Relaxed structures: Cmc21 MoP2(010) on P2/c ScTaO4(010)

3 cells of MoP2(010) on 2 of ScTaO4(010), with [001] along [001]; the film is strained by +3.3% and +0.5% in the plane and −0.7% along its normal. The learned potential PET-MAD placed the film on the substrate, for up to three pairs of terminations. DFT then relaxed up to 6 Å on each side of the interface, with the rest of the substrate held and the rest of the film rigid, and the same atoms of each slab alone.

The interface (18 Mo, 64 O, 36 P, 16 Sc and 16 Ta atoms), relaxed in r2SCAN+rVV10:
150
Lattice="0.1299 5.1068 0 -9.6067 0 0 0 0 51.84" pbc="T T F"
O -6.046 0.28 6.586
O -1.242 0.28 6.586
O -8.315 2.287 6.585
O -3.511 2.287 6.585
Sc -4.713 3.837 7.195
Sc 0.09 3.837 7.195
Ta -7.182 1.281 7.673
Ta -2.379 1.281 7.673
O -6.064 2.829 8.205
O -1.26 2.829 8.205
O -8.166 4.843 8.21
O -3.363 4.843 8.21
O -6.137 0.292 9.359
O -1.334 0.292 9.359
O -8.217 2.269 9.357
O -3.414 2.269 9.357
Ta -7.108 3.831 9.817
Ta -2.304 3.831 9.817
Sc -4.771 1.276 10.576
Sc 0.033 1.276 10.576
O -5.864 3.024 10.973
O -1.061 3.024 10.973
O -8.354 4.637 10.974
O -3.55 4.637 10.974
O -5.926 0.482 12.251
O -1.123 0.482 12.251
O -8.419 2.072 12.251
O -3.616 2.072 12.251
Sc -4.706 3.83 12.606
Sc 0.097 3.83 12.606
Ta -7.173 1.277 13.431
Ta -2.369 1.277 13.431
O -6.084 2.881 13.839
O -1.281 2.881 13.839
O -8.131 4.779 13.839
O -3.328 4.779 13.839
O -6.149 0.328 15.036
O -1.346 0.328 15.036
O -8.196 2.226 15.036
O -3.393 2.226 15.036
Ta -7.108 3.83 15.445
Ta -2.304 3.83 15.445
Sc -4.771 1.277 16.27
Sc 0.033 1.277 16.27
O -5.861 3.035 16.625
O -1.058 3.035 16.625
O -8.354 4.625 16.625
O -3.551 4.625 16.625
O -5.926 0.482 17.926
O -1.123 0.482 17.926
O -8.419 2.072 17.926
O -3.616 2.072 17.926
Sc -4.706 3.83 18.282
Sc 0.097 3.83 18.282
Ta -7.173 1.277 19.106
Ta -2.369 1.277 19.106
O -6.084 2.881 19.515
O -1.281 2.881 19.515
O -8.131 4.779 19.515
O -3.328 4.779 19.515
O -6.149 0.328 20.712
O -1.346 0.328 20.712
O -8.196 2.226 20.712
O -3.393 2.226 20.712
Ta -7.108 3.83 21.12
Ta -2.304 3.83 21.12
Sc -4.771 1.277 21.945
Sc 0.033 1.277 21.945
O -5.861 3.035 22.3
O -1.058 3.035 22.3
O -8.354 4.625 22.3
O -3.551 4.625 22.3
O -5.903 0.467 23.551
O -1.151 0.476 23.627
O -8.434 2.074 23.576
O -3.606 2.066 23.635
Sc -4.689 3.843 23.962
Sc 0.091 3.824 23.96
Ta -7.168 1.255 24.715
Ta -2.402 1.236 24.816
O -6.051 2.847 25.104
O -8.096 4.763 25.096
O -1.276 2.845 25.253
O -3.349 4.777 25.283
O -6.067 0.29 26.303
O -8.126 2.171 26.343
O -1.306 0.243 26.385
O -3.393 2.225 26.486
Ta -7.008 3.785 26.755
Ta -2.197 3.735 26.89
Sc -9.491 1.167 27.429
Sc -4.851 1.258 27.58
O -8.303 4.587 27.761
O -5.837 2.926 27.914
O -1.087 2.828 27.998
O -3.22 4.873 28.259
P -6.454 0.492 29.771
P -3.244 0.428 29.858
P -0.084 0.474 29.937
Mo -8.041 1.887 31.021
Mo -4.791 1.875 31.023
Mo -1.691 1.875 31.055
P -3.222 3.799 31.15
P -6.365 3.861 31.115
P 0.008 3.809 31.195
P -6.457 1.28 32.757
P -3.26 1.264 32.775
P -0.043 1.274 32.772
Mo -7.967 4.447 32.965
Mo -4.777 4.44 32.971
Mo -1.576 4.437 32.984
P -6.394 2.909 34.171
P -3.196 2.903 34.184
P 0.01 2.91 34.181
P -8.062 0.327 35.3
P -4.86 0.327 35.3
P -1.657 0.327 35.3
Mo -6.436 1.883 36.465
Mo -3.233 1.883 36.465
Mo -0.031 1.883 36.465
P -7.989 3.818 36.749
P -4.787 3.818 36.749
P -1.585 3.818 36.749
P -8.055 1.264 38.267
P -4.853 1.264 38.267
P -1.65 1.264 38.267
Mo -6.37 4.436 38.552
Mo -3.168 4.436 38.552
Mo 0.034 4.436 38.552
P -7.996 2.881 39.717
P -4.794 2.881 39.717
P -1.591 2.881 39.717
P -6.462 0.351 40.845
P -3.26 0.351 40.845
P -0.058 0.351 40.845
Mo -8.041 1.875 42.014
Mo -4.839 1.875 42.014
Mo -1.636 1.875 42.014
P -6.391 3.812 42.252
P -3.189 3.812 42.252
P 0.014 3.812 42.252
P -6.462 1.266 43.903
P -3.26 1.266 43.903
P -0.058 1.266 43.903
Mo -7.974 4.417 43.956
Mo -4.772 4.417 43.956
Mo -1.57 4.417 43.956
P -6.392 3.012 45.249
P -3.189 3.012 45.249
P 0.013 3.012 45.249

The strained slab of Cmc21 MoP2(010) alone (18 Mo and 36 P atoms), relaxed in r2SCAN+rVV10:
54
Lattice="0.1299 5.1068 0 -9.6067 0 0 0 0 28.8" pbc="T T F"
P -6.428 0.435 6.688
P -3.226 0.435 6.688
P -0.024 0.435 6.688
Mo -8.024 1.849 7.9
Mo -4.821 1.849 7.9
Mo -1.619 1.849 7.9
P -6.372 3.813 8.054
P -3.17 3.813 8.054
P 0.032 3.813 8.054
P -6.435 1.267 9.659
P -3.233 1.267 9.659
P -0.03 1.267 9.659
Mo -7.956 4.431 9.869
Mo -4.753 4.431 9.869
Mo -1.551 4.431 9.869
P -6.374 2.899 11.072
P -3.172 2.899 11.072
P 0.031 2.899 11.072
P -8.041 0.321 12.19
P -4.839 0.321 12.19
P -1.637 0.321 12.19
Mo -6.415 1.877 13.355
Mo -3.213 1.877 13.355
Mo -0.011 1.877 13.355
P -7.969 3.812 13.639
P -4.767 3.812 13.639
P -1.565 3.812 13.639
P -8.035 1.258 15.157
P -4.832 1.258 15.157
P -1.63 1.258 15.157
Mo -6.35 4.43 15.442
Mo -3.148 4.43 15.442
Mo 0.054 4.43 15.442
P -7.976 2.875 16.607
P -4.773 2.875 16.607
P -1.571 2.875 16.607
P -6.442 0.345 17.735
P -3.24 0.345 17.735
P -0.038 0.345 17.735
Mo -8.021 1.869 18.904
Mo -4.818 1.869 18.904
Mo -1.616 1.869 18.904
P -6.371 3.806 19.141
P -3.168 3.806 19.141
P 0.034 3.806 19.141
P -6.442 1.26 20.792
P -3.24 1.26 20.792
P -0.037 1.26 20.792
Mo -7.954 4.412 20.846
Mo -4.752 4.412 20.846
Mo -1.55 4.412 20.846
P -6.371 3.006 22.139
P -3.169 3.006 22.139
P 0.033 3.006 22.139
